Relaxed structures: amorphous SiO2/HfO2 with an oxide layer of 50% Ho and 50% Tc

Each slab has the added oxide between SiO2 below and HfO2 above. Learned potentials melted, quenched and relaxed it. DFT then relaxed only its middle, for up to 12 steps.

A slab (Hf24Ho4O116Si24Tc4), relaxed in r2SCAN:
172
Lattice="10.5 0 0 0 10.5 0 0 0 31" pbc="T T F"
O 9.397 2.346 5.345
O 0.727 4.237 5.379
O 8.346 4.826 5.352
Si 9.644 3.925 5.747
O 1.41 1.772 5.815
O 10.32 10.194 5.836
O 3.377 3.662 6.023
O 6.551 6.678 5.959
Si 10.37 1.303 6.131
Si 1.814 3.294 6.225
O 2.364 9.515 6.34
Si 7.235 5.285 6.469
O 6.019 4.172 6.614
O 4.699 8.564 6.564
Si 0.819 9.331 6.791
O 4.219 6.012 6.884
Si 4.443 4.417 7.006
Si 5.361 7.169 6.951
O 0.429 7.787 7.119
O 9.6 4.135 7.334
Si 3.451 9.07 7.468
O 9.992 1.498 7.713
O 1.483 3.366 7.823
O 7.773 5.666 7.978
O 2.749 7.837 8.306
O 0.869 9.965 8.291
O 4.112 3.984 8.531
Si 0.24 4.218 8.453
Si 1.226 7.245 8.468
O 5.928 7.349 8.479
O 4.053 10.207 8.471
O 0.948 5.666 8.564
Si 10.428 0.563 8.966
Si 7.068 6.468 9.161
O 9.021 10.337 9.461
O 6.331 0.11 9.755
O 9.987 3.824 9.82
O 6.212 5.261 9.802
O 0.583 7.727 9.871
Si 4.742 10.295 9.931
Si 4.805 4.509 9.96
O 7.978 7.304 10.12
O 0.603 1.161 10.293
Si 7.801 0.386 10.361
O 8.145 1.958 10.564
O 3.7 5.459 10.629
O 4.46 8.906 10.747
O 4.058 0.972 10.833
Si 9.092 3.206 11.012
O 5.399 3.65 11.255
Si 0.818 7.5 11.457
O 8.078 4.218 11.721
O 1.624 6.116 11.808
O 1.887 8.716 11.788
Si 0.498 1.352 11.918
O 7.773 10.14 11.853
Si 3.48 8.684 12.046
O 10.191 2.75 12.122
Si 6.54 4.535 12.136
Si 3.18 5.834 12.115
Ho 7.909 7.706 12.133
O 9.979 7.507 12.306
Si 3.536 0.982 12.379
O 1.991 1.419 12.459
O 6.519 6.096 12.458
O 10.132 0.244 12.715
O 3.831 7.231 12.674
O 3.771 9.985 12.975
O 3.554 4.652 13.18
Si 8.611 0.032 13.28
O 4.315 2.03 13.291
O 6.131 3.827 13.633
Si 4.497 3.519 13.864
O 8.02 1.275 14.088
O 0.935 5.302 14.088
O 8.48 9.113 14.062
O 8.823 4.377 14.604
O 0.608 2.638 14.818
Tc 0.04 4.214 14.982
Ho 7.387 2.864 15.34
O 4.76 10.475 15.382
O 4.379 3.422 15.46
Ho 8.986 8.043 15.885
O 0.686 7.41 16.153
O 3.232 8.452 16.218
O 6.786 8.822 16.326
O 3.002 5.727 16.461
O 0.255 4.705 16.634
Tc 5.761 10.169 16.672
O 6.73 1.205 16.849
Tc 2.265 7.25 16.856
O 6.282 4.431 17.037
O 8.031 6.369 17.058
O 8.758 2.942 17.186
Hf 3.704 3.848 17.335
O 2.02 2.94 17.532
O 9.424 9.078 17.545
O 4.829 9.85 18.022
Tc 6.775 5.736 18.102
O 5.33 6.608 18.202
Hf 0.231 3.324 18.317
O 4.721 2.681 18.522
Hf 7.778 1.831 18.588
O 2.268 7.361 18.566
O 10.277 5.004 19.179
O 7.529 10.406 19.213
O 9.65 1.837 19.256
O 3.315 4.747 19.27
O 7.476 7.318 19.406
Hf 8.92 8.805 19.39
O 7.094 4.75 19.553
O 3.305 0.89 19.944
Hf 3.61 2.876 20.173
O 1.298 2.926 20.294
O 6.98 2.172 20.362
O 10.235 10.093 20.359
O 10.142 7.485 20.518
Ho 3.215 6.435 20.7
O 5.339 8.976 20.957
Hf 10.123 5.37 21.052
O 2.307 8.488 21.096
Hf 6.879 0.148 21.176
Hf 10.386 1.726 21.165
Hf 6.703 7.442 21.283
Hf 3.535 10.126 21.303
O 9.162 3.546 21.393
O 5.032 3.587 21.378
O 8.013 8.957 21.423
Hf 6.978 3.833 21.547
Hf 0.461 8.877 21.688
O 1.47 5.815 21.797
O 8.218 5.912 21.817
O 5.165 6.226 21.769
O 1.509 0.437 21.918
O 5.103 0.8 21.921
O 8.598 0.92 21.933
O 3.333 2.229 23.463
O 6.833 2.23 23.464
O 10.327 2.232 23.465
O 3.332 7.48 23.475
O 6.834 7.482 23.477
O 10.325 7.484 23.477
O 3.335 4.955 23.667
O 6.836 4.955 23.669
O 10.335 4.957 23.671
O 3.334 10.202 23.661
O 6.835 10.202 23.664
O 10.334 10.204 23.664
Hf 1.584 0.818 23.946
Hf 5.086 0.817 23.946
Hf 8.584 0.82 23.949
Hf 1.585 6.07 23.96
Hf 5.087 6.069 23.96
Hf 8.584 6.073 23.964
Hf 3.335 3.48 25.049
Hf 6.836 3.479 25.052
Hf 10.335 3.481 25.052
Hf 3.334 8.736 25.055
Hf 6.835 8.735 25.058
Hf 10.333 8.737 25.059
O 1.584 2.187 25.417
O 5.084 2.186 25.418
O 8.583 2.187 25.424
O 1.582 7.441 25.43
O 5.083 7.44 25.432
O 8.582 7.441 25.439
O 1.588 4.628 25.483
O 5.085 4.626 25.482
O 8.586 4.628 25.484
O 1.586 9.883 25.477
O 5.083 9.882 25.478
O 8.585 9.884 25.48

A slab (Hf24Ho4O116Si24Tc4), relaxed in r2SCAN:
172
Lattice="10.5 0 0 0 10.5 0 0 0 31" pbc="T T F"
O 9.19 0.723 5.296
O 6.332 1.3 5.276
O 3.861 0.31 5.439
O 1.359 10.039 5.522
O 3.289 8.157 5.702
O 3.444 5.372 5.855
Si 7.74 1.018 6.05
Si 4.929 1.329 6.129
Si 2.856 9.693 6.085
Si 10.483 0.13 6.167
O 4.402 2.863 6.209
Si 3.821 6.833 6.482
O 5.456 6.79 6.499
Si 3.469 4.04 6.805
O 7.414 4.981 6.768
O 7.447 10.14 6.832
O 1.947 3.514 6.854
O 8.003 7.577 6.865
O 0.426 1.409 7.037
O 7.867 2.301 7.036
O 9.841 3.925 7.003
O 9.927 9.384 7.041
Si 6.879 6.454 7.193
Si 0.567 2.962 7.429
Si 8.284 3.799 7.464
Si 8.409 9.022 7.47
O 5.157 0.792 7.663
O 3.045 9.826 7.715
O 3.082 6.84 7.96
O 3.98 4.497 8.31
O 5.314 8.679 8.483
Si 4.472 10.071 8.488
O 6.716 6.516 8.813
O 0.556 2.949 9.047
O 8.104 3.951 9.056
Si 3.383 5.788 9.144
O 8.279 9.181 9.062
Si 5.683 7.481 9.568
O 4.707 0.157 9.999
O 2.077 5.496 10.014
O 4.465 6.553 10.094
O 6.436 2.302 10.239
Si 7.715 3.294 10.485
Si 0.123 2.665 10.583
Si 7.802 9.038 10.591
Si 5.948 0.876 10.816
O 9.045 2.422 10.832
O 6.486 8.081 10.823
O 7.287 10.494 11.014
O 0.793 1.275 11.095
O 8.976 8.407 11.436
O 0.534 3.988 11.455
Si 1.347 5.393 11.466
O 7.425 4.352 11.664
O 0.428 6.688 11.75
Si 1.226 0.323 12.326
O 2.843 0.283 12.318
O 5.38 1.06 12.309
O 3.475 2.894 12.335
O 0.7 9.303 12.323
Si 10.204 8.001 12.414
O 2.481 5.335 12.62
Si 3.903 1.391 12.807
Si 3.435 4.228 13.29
Ho 6.902 5.218 13.468
O 4.911 4.798 13.569
O 0.749 1.09 13.692
O 9.582 7.699 13.852
O 3.976 1.382 14.42
O 2.717 3.701 14.687
O 7.922 4.08 15.14
O 6.9 6.894 15.191
Si 0.551 0.902 15.279
O 4.522 8.466 15.256
Si 3.181 2.335 15.434
O 1.926 7.585 15.554
O 9.928 2.09 15.706
Ho 8.915 8.578 15.733
O 10.474 10.022 15.728
O 10.474 4.811 15.805
O 6.999 9.667 15.842
O 1.929 1.403 16.031
Tc 5.443 7.376 16.119
Tc 9.289 3.695 16.154
O 4.474 5.953 16.336
O 4.066 2.688 16.702
O 10.225 7.371 17.15
Tc 1.463 7.489 17.154
O 7.578 1.489 17.254
O 5.15 0.198 17.383
Tc 6.907 10.472 17.483
O 5.755 7.977 17.681
O 8.954 3.827 17.793
O 2.192 6.059 17.79
O 8.424 9.339 17.8
Hf 3.755 4.465 17.851
O 2.1 8.89 17.961
Ho 3.29 1.146 18.248
O 5.568 4.132 18.295
O 2.251 3.197 18.376
O 6.75 10.286 19.336
O 4.106 2.216 19.929
O 3.649 4.841 19.883
O 0.494 7.6 19.949
Ho 9.157 8.882 19.91
O 0.544 10.208 19.879
O 3.718 10.172 19.857
O 0.219 4.899 20.012
O 0.199 2.395 20.126
O 7.366 2.427 20.092
O 7.451 4.953 20.062
O 3.809 7.63 20.056
O 7.182 7.751 20.076
Hf 5.729 3.734 20.243
Hf 1.845 3.708 20.336
Hf 5.479 8.819 20.326
Hf 2.059 8.928 20.392
Hf 9.052 3.736 20.485
O 8.931 10.455 21.39
Hf 0.287 0.956 21.499
Hf 3.861 1.034 21.575
Hf 7.291 1.1 21.584
Hf 3.77 6.241 21.558
Hf 0.285 6.33 21.551
Hf 7.354 6.356 21.552
O 5.529 5.195 21.664
O 5.617 10.356 21.664
O 2.031 5.168 21.8
O 2.109 10.38 21.846
O 2.138 2.407 21.91
O 9.085 5.136 21.934
O 9.1 7.658 21.93
O 5.557 2.423 22.026
O 2.064 7.684 22.029
O 5.514 7.689 22.03
O 9.027 2.411 22.068
O 0.317 1.277 23.674
O 3.813 1.278 23.676
O 7.316 1.278 23.675
O 0.318 6.528 23.678
O 3.814 6.527 23.679
O 7.313 6.529 23.679
O 0.314 3.799 23.867
O 3.815 3.8 23.872
O 7.316 3.8 23.87
O 0.315 9.049 23.869
O 7.314 9.049 23.873
O 3.818 9.052 23.868
Hf 2.064 2.682 24.16
Hf 5.565 2.683 24.16
Hf 9.065 2.681 24.159
Hf 2.066 7.932 24.162
Hf 5.564 7.931 24.165
Hf 9.065 7.931 24.164
Hf 0.316 0.016 25.256
Hf 3.816 0.016 25.257
Hf 7.316 0.015 25.258
Hf 0.316 5.265 25.257
Hf 3.814 5.266 25.261
Hf 7.315 5.266 25.258
O 2.064 1.306 25.632
O 5.566 1.3 25.627
O 9.065 1.302 25.628
O 2.065 6.556 25.635
O 5.562 6.551 25.635
O 9.065 6.553 25.632
O 2.062 4.114 25.686
O 5.566 4.11 25.689
O 9.066 4.112 25.687
O 2.066 9.366 25.685
O 5.564 9.36 25.694
O 9.066 9.362 25.69

A slab (Hf24Ho4O116Si24Tc4), relaxed in r2SCAN:
172
Lattice="10.5 0 0 0 10.5 0 0 0 31" pbc="T T F"
O 3.067 4.83 5.391
O 5.625 4.54 5.511
O 4.667 7.1 5.459
O 2.52 8.545 5.586
O 5.421 1.825 5.771
O 1.335 2.779 5.8
O 0.708 10.421 5.843
Si 4.436 5.567 5.905
O 0.04 7.7 5.92
O 4.965 9.688 5.903
O 9.241 5.176 6.031
Si 4.02 8.399 6.195
O 3.071 0.876 6.292
O 7.597 3.036 6.27
Si 1.106 8.886 6.303
Si 1.522 1.25 6.406
Si 5.995 3.208 6.375
Si 2.011 4.146 6.433
Si 4.64 0.647 6.537
Si 10.241 6.297 6.698
O 1.077 5.396 6.886
Si 8.636 4.002 7
O 4.352 5.691 7.525
O 9.753 3.099 7.741
O 2.792 3.655 7.786
O 3.855 8.33 7.825
O 5.402 3.393 7.9
O 1.316 8.785 7.93
O 1.115 1.322 7.951
O 5.012 0.699 8.121
O 9.558 6.74 8.118
O 7.817 4.798 8.157
Si 4.153 4.334 8.384
Si 10.461 2.067 8.759
Si 2.661 8.774 8.847
Si 8.626 5.834 9.086
O 9.476 0.93 9.411
O 3.05 10.215 9.483
Si 4.464 0.486 9.62
O 4.016 4.715 9.928
O 7.568 6.733 9.889
O 0.598 2.874 9.997
O 9.473 4.967 10.129
O 2.617 7.834 10.163
O 4.128 1.855 10.423
O 5.599 10.146 10.439
Si 9.499 0.26 10.892
O 10.314 9.358 10.916
Si 7.095 6.601 11.434
O 7.994 10.495 11.429
Si 4.301 5.111 11.475
Si 0.518 2.706 11.604
O 5.771 5.734 11.594
Si 6.6 9.711 11.622
Si 9.68 5.365 11.681
O 0.048 6.72 11.668
Si 2.916 7.831 11.776
O 6.863 8.137 11.845
O 10.126 1.373 11.915
Si 3.603 2.259 11.921
O 3.297 6.261 12.04
O 2.02 2.476 12.077
Si 0.068 8.281 12.144
O 4.254 3.706 12.289
O 10.368 4.036 12.312
O 8.228 5.8 12.295
O 4.064 8.861 12.3
O 1.628 8.384 12.594
O 3.967 1.032 12.893
O 6.106 10.156 13.137
O 9.491 8.622 13.257
Si 4.439 10.052 13.388
O 2.132 4.638 14.262
Ho 8.292 9.765 14.53
O 8 1.531 14.841
O 1.112 1.739 14.768
O 3.964 9.773 14.852
O 3.062 7.067 15.207
Tc 2.001 5.729 15.522
O 6.78 8.507 15.465
O 7.773 4.203 15.61
O 0.248 6.156 15.662
O 3.655 2.215 15.815
O 9.967 9.203 15.94
Tc 2.116 1.636 16.118
Tc 7.652 2.629 16.165
Ho 3.479 8.783 16.734
O 1.921 10.49 16.756
O 6.119 2.427 16.853
O 2.513 4.93 16.908
O 7.941 10.298 16.912
Hf 10.183 7.597 17.032
Tc 6.642 9.035 17.146
O 5.363 10.199 17.145
O 8.874 2.361 17.426
O 1.28 2.48 17.393
Ho 10.071 0.315 17.469
O 5.351 7.714 17.538
O 8.227 7.678 17.547
O 1.629 7.758 17.463
O 10.162 9.13 18.833
O 3.409 9.025 19.12
O 6.841 9.103 19.143
O 10.307 6.641 19.198
O 3.205 1.248 19.289
O 3.232 3.799 19.304
O 7.037 3.852 19.261
O 10.358 1.242 19.395
O 7.043 1.271 19.378
Ho 5.132 2.579 19.399
O 10.361 3.788 19.384
O 3.377 6.542 19.433
O 6.821 6.614 19.57
Hf 1.716 7.754 19.551
Hf 1.629 2.655 19.715
Hf 8.609 2.671 19.744
Hf 5.07 7.731 19.707
Hf 8.52 7.773 19.662
Hf 3.364 10.46 20.775
Hf 3.374 5.094 20.882
Hf 6.843 5.1 20.896
Hf 10.365 5.199 20.866
O 1.54 9.291 20.868
Hf 10.335 10.418 20.919
Hf 6.827 10.499 20.866
O 5.126 4.033 21.034
O 5.119 9.269 21.019
O 8.604 9.295 21.007
O 1.591 4.03 21.219
O 8.626 4.04 21.237
O 1.591 1.301 21.332
O 5.095 1.262 21.256
O 1.536 6.565 21.258
O 8.701 6.561 21.313
O 8.647 1.322 21.359
O 5.051 6.532 21.371
O 3.353 0.151 22.994
O 6.854 0.152 22.992
O 10.354 0.153 22.993
O 3.353 5.401 22.996
O 6.853 5.402 22.994
O 10.356 5.403 22.995
O 3.355 2.679 23.189
O 6.854 2.679 23.187
O 10.356 2.68 23.188
O 3.354 7.928 23.191
O 6.855 7.928 23.187
O 10.355 7.929 23.188
Hf 1.604 1.566 23.478
Hf 5.104 1.566 23.477
Hf 8.605 1.566 23.476
Hf 1.604 6.815 23.48
Hf 5.104 6.815 23.479
Hf 8.605 6.815 23.479
Hf 3.355 4.151 24.579
Hf 6.855 4.151 24.578
Hf 10.355 4.151 24.577
Hf 3.356 9.401 24.579
Hf 6.855 9.401 24.575
Hf 10.355 9.402 24.578
O 8.603 0.195 24.949
O 1.602 0.196 24.952
O 5.105 0.197 24.951
O 1.606 3.004 25.002
O 5.105 3.005 25.002
O 8.604 3.004 25.001
O 1.602 5.446 24.954
O 5.104 5.447 24.954
O 8.604 5.444 24.951
O 1.605 8.255 25.004
O 5.106 8.256 25.001
O 8.605 8.254 25.003

A slab (Hf24Ho4O116Si24Tc4), relaxed in r2SCAN:
172
Lattice="10.5 0 0 0 10.5 0 0 0 31" pbc="T T F"
O 4.816 9.271 5.327
O 5.303 1.534 5.453
O 2.946 6.941 5.55
O 7.318 10.379 5.538
O 1.127 8.597 5.641
O 5.71 4.229 5.754
Si 5.718 0.02 5.9
O 1.994 0.681 5.97
O 5.503 6.865 6.035
Si 4.252 7.87 6.043
O 0.053 6.23 6.117
Si 1.434 7.113 6.236
O 9.991 10.393 6.244
Si 5.011 2.874 6.335
O 3.381 3.003 6.301
O 7.854 5.862 6.253
O 0.699 2.908 6.41
O 8.59 2.023 6.528
Si 6.28 5.552 6.541
Si 1.025 9.971 6.469
Si 8.499 0.38 6.55
Si 2.096 2.129 6.726
Si 9.253 5.872 7.085
Si 9.8 2.844 7.257
O 5.594 0.103 7.524
O 3.852 8.416 7.509
O 9.397 4.352 7.624
O 5.571 2.79 7.88
O 1.685 7.072 7.855
O 1.512 9.627 7.999
O 8.112 10.235 7.993
O 6.005 5.307 8.142
O 2.183 1.842 8.331
O 9.069 6.907 8.348
Si 2.499 8.381 8.391
O 10.091 1.973 8.594
Si 6.66 10.375 8.705
Si 5.738 3.947 9.018
Si 1.018 2.273 9.375
O 1.379 3.86 9.642
O 7.081 1.151 9.699
O 6.143 9.262 9.765
O 7.09 3.691 9.885
O 2.778 8.414 9.934
O 0.555 6.442 9.968
Si 9.477 6.862 9.955
O 4.566 3.678 10.08
Si 7.742 2.367 10.49
Si 1.427 5.217 10.545
O 0.963 1.33 10.669
O 8.789 5.559 10.702
O 9.276 2.964 10.771
O 2.891 5.872 10.862
O 9.13 8.059 10.956
Si 3.134 7.47 11.179
Si 5.531 9.356 11.309
O 4.669 0.209 11.435
Si 9.499 4.411 11.541
O 4.62 7.96 11.595
Ho 4.299 2.279 11.704
O 0.558 4.722 11.856
O 7.472 1.98 12.1
Si 1.083 1.334 12.288
O 2.028 7.768 12.305
O 6.675 9.246 12.453
O 2.35 2.26 12.579
O 7.019 6.269 12.673
O 1.282 10.297 12.745
O 5.23 4.144 12.827
O 10.125 1.71 13.027
O 8.83 4.08 13.003
Ho 8.366 8.16 12.964
Si 8.694 2.461 13.082
Si 1.469 8.837 13.354
Tc 5.923 5.439 13.709
O 4.684 1.652 14.035
O 0.119 8.246 14.055
O 4.587 6.435 14.268
O 8.059 2.227 14.62
O 2.588 8.83 14.569
O 8.427 9.995 14.894
O 6.704 4.726 15.014
O 7.145 7.496 14.977
O 2.259 1.794 15.149
Ho 4.591 8.369 15.334
Tc 3.88 1.689 15.537
Tc 8.236 0.897 15.817
O 0.128 5.583 15.873
Ho 1.213 7.826 16.032
O 4.449 0.056 16.232
O 4.534 3.111 16.298
Si 7.357 7.271 16.545
O 9.61 1.211 16.714
O 6.875 0.835 16.855
O 3.261 7.901 16.941
O 0.52 9.551 17.011
O 8.166 5.774 17.062
O 5.846 7.259 17.144
O 8.322 8.338 17.212
O 3.29 5.232 17.446
Tc 9.884 5.359 17.408
O 3.014 1.672 17.655
O 10.29 3.681 17.669
O 0.202 6.852 17.958
Hf 1.613 0.227 18.258
Hf 4.213 6.689 18.279
Hf 4.845 0.505 18.364
Hf 3.796 3.562 18.444
Hf 9.616 8.752 18.685
O 5.141 2.225 19.139
O 5.166 5.009 19.221
O 6.025 9.789 19.29
O 3.273 10.098 19.254
O 9.055 10.449 19.322
O 9.739 5.144 19.446
O 1.045 9.059 19.357
O 0.829 1.494 19.485
O 2.276 4.026 19.741
Hf 0.221 3.344 19.923
O 3.191 7.057 20.027
O 8.961 7.702 20.232
O 5.996 7.283 20.622
O 9.37 2.426 20.95
Hf 2.242 8.845 20.918
Hf 5.974 5.435 21.076
Hf 6.043 9.169 21.104
Hf 9.505 0.492 21.174
Hf 2.405 5.556 21.193
Hf 9.614 6.2 21.248
O 1.038 7.123 21.369
O 0.611 4.571 21.63
O 7.846 5.048 21.599
O 4.147 9.422 21.684
O 0.714 9.966 21.719
O 7.792 9.957 21.731
O 4.195 4.795 21.752
O 2.481 0.694 23.347
O 5.976 0.691 23.349
O 9.481 0.69 23.353
O 2.483 5.944 23.355
O 5.978 5.94 23.358
O 9.478 5.94 23.358
O 2.475 3.417 23.55
O 5.977 3.416 23.549
O 9.481 3.413 23.549
O 5.979 8.663 23.548
O 9.478 8.664 23.544
O 2.477 8.668 23.553
Hf 0.728 4.529 23.842
Hf 4.227 4.53 23.843
Hf 7.73 4.53 23.84
Hf 0.727 9.78 23.834
Hf 4.229 9.778 23.835
Hf 7.728 9.779 23.834
Hf 2.478 1.941 24.935
Hf 5.976 1.943 24.933
Hf 9.479 1.944 24.936
Hf 2.478 7.194 24.939
Hf 5.979 7.192 24.94
Hf 9.479 7.196 24.937
O 0.736 0.648 25.308
O 4.23 0.648 25.307
O 7.721 0.651 25.305
O 0.734 5.901 25.311
O 4.228 5.897 25.317
O 7.73 5.9 25.313
O 0.726 3.088 25.368
O 4.224 3.088 25.363
O 7.73 3.09 25.36
O 0.724 8.341 25.362
O 4.229 8.338 25.361
O 7.729 8.341 25.361

A slab (Hf24Ho4O116Si24Tc4), relaxed in r2SCAN:
172
Lattice="10.5 0 0 0 10.5 0 0 0 31" pbc="T T F"
O 3.835 1.949 5.415
O 5.42 7.312 5.414
O 4.566 9.791 5.497
O 7.179 9.641 5.575
O 4.214 4.76 5.662
O 2.009 0.063 5.848
O 0.617 8.298 5.905
O 9.753 10.49 5.907
O 0.619 5.64 6.041
O 2.869 7.014 5.953
Si 5.799 8.831 5.98
Si 3.579 0.453 6.058
Si 4.319 6.324 6.157
O 7.817 1.751 6.264
Si 3.627 3.347 6.261
Si 8.202 0.136 6.387
O 2.006 3.444 6.439
Si 0.658 9.84 6.403
O 9.778 3.491 6.549
Si 1.352 7.005 6.501
Si 0.667 4.243 6.871
Si 8.435 2.931 7.249
O 3.978 0.544 7.636
O 5.976 8.555 7.573
O 4.425 3.103 7.657
O 7.401 4.099 7.772
O 4.625 6.351 7.76
O 0.725 9.852 8.012
O 8.092 10.269 7.982
O 1.272 7.04 8.135
Si 4.677 1.736 8.495
O 0.771 4.534 8.47
O 8.822 2.155 8.616
Si 5.634 7.336 8.586
O 6.238 1.427 8.819
Si 1.32 8.559 8.915
Si 7.788 0.97 9.03
O 6.863 6.361 9.036
Si 7.458 4.858 9.236
O 2.893 8.776 9.269
O 3.685 2.017 9.781
O 9.011 4.565 9.834
Si 0.137 4.239 9.896
O 5.128 7.883 10.008
O 6.382 4.219 10.27
O 1.042 2.94 10.422
O 0.575 8.647 10.359
O 7.694 0.495 10.555
Si 3.751 8.438 10.624
O 1.922 0.381 10.688
Si 2.341 1.921 10.68
O 0.712 5.483 10.8
O 10.057 0.468 11.223
O 2.913 7.014 11.155
Si 0.768 9.948 11.375
O 4.125 4.43 11.831
Si 5.765 4.42 11.753
Si 8.607 0.541 11.902
O 3.841 9.366 11.877
Tc 1.783 6.066 12.137
O 2.885 2.136 12.236
O 8.792 6.787 12.449
O 8.541 2.022 12.539
O 6.328 5.744 12.489
O 6.158 3.091 12.575
O 1.853 4.424 12.895
O 0.599 6.911 12.931
O 1.026 9.517 12.902
Si 3.293 3.552 12.959
O 8.417 9.874 12.956
Si 7.75 5.907 13.322
Si 7.533 2.891 13.428
Ho 3.061 0.069 13.714
O 8.188 4.366 13.666
O 3.013 6.54 13.739
Ho 9.396 8.296 13.903
O 3.802 3.468 14.418
O 7.109 2.041 14.713
O 7.72 6.778 14.697
O 2.039 1.301 14.942
Tc 2.617 7.361 15.246
O 3.411 8.899 15.202
O 0.92 7.576 15.277
O 4.835 0.656 15.449
O 9.503 2.744 15.385
Si 6.117 1.602 15.889
Ho 3.151 2.472 16.3
O 8.98 8.394 16.281
O 5.889 5.449 16.397
O 3.14 6.446 16.531
O 5.439 2.89 16.578
O 6.068 8.384 16.617
Hf 7.147 6.825 16.704
O 0.629 10.119 16.685
Tc 9.816 3.582 16.788
O 1.019 3.825 16.812
O 8.96 5.098 16.814
O 6.85 0.736 17.031
Hf 5.001 9.89 17.345
Tc 10.129 9.028 17.468
O 3.577 0.976 17.932
O 3.502 4.121 17.891
Hf 5.478 4.342 17.97
O 3.576 8.684 18.009
O 9.277 2.583 18.106
O 0.461 7.682 18.067
O 6.757 6.131 18.74
O 9.162 9.775 18.715
Ho 7.68 1.063 19.091
O 6.499 2.927 19.136
O 6.094 9.961 19.098
O 1.407 2.749 19.418
O 1.309 9.843 19.417
Hf 2.621 1.007 19.687
O 1.957 6.245 19.662
Hf 2.795 8.194 19.723
Hf 2.766 4.332 19.759
O 4.734 4.855 20.082
O 3.784 2.524 20.49
O 4.586 7.652 20.504
O 9.781 4.62 20.637
O 3.668 10.028 20.575
O 9.442 1.114 20.66
Hf 6.152 6.329 20.657
O 9.707 7.956 20.766
Hf 0.092 2.808 20.981
Hf 5.666 2.965 20.963
Hf 0.301 6.313 20.981
Hf 5.555 9.561 20.958
Hf 0.024 9.782 20.974
O 6.513 1.058 21.25
O 6.905 8.072 21.432
O 1.423 1.051 21.472
O 1.663 4.442 21.506
O 6.84 4.572 21.488
O 1.608 8.14 21.48
O 0.367 2.798 23.088
O 5.612 2.814 23.086
O 0.37 6.301 23.089
O 5.615 6.304 23.087
O 0.363 9.807 23.082
O 5.614 9.801 23.079
O 2.891 2.808 23.286
O 8.14 2.807 23.281
O 2.894 6.305 23.282
O 8.146 6.302 23.276
O 2.891 9.806 23.274
O 8.137 9.803 23.286
Hf 1.776 1.055 23.568
Hf 7.028 1.056 23.568
Hf 1.778 4.556 23.574
Hf 7.024 4.556 23.571
Hf 1.778 8.056 23.566
Hf 7.027 8.051 23.568
Hf 4.362 2.807 24.672
Hf 9.612 2.803 24.67
Hf 4.363 6.306 24.672
Hf 9.611 6.301 24.669
Hf 4.362 9.805 24.662
Hf 9.614 9.802 24.667
O 0.405 1.051 25.042
O 5.654 1.057 25.035
O 0.405 4.551 25.044
O 5.656 4.558 25.046
O 0.405 8.058 25.036
O 5.655 8.056 25.039
O 3.215 1.054 25.093
O 8.465 1.056 25.095
O 3.214 4.559 25.103
O 8.464 4.556 25.098
O 8.465 8.048 25.095
O 3.215 8.059 25.093
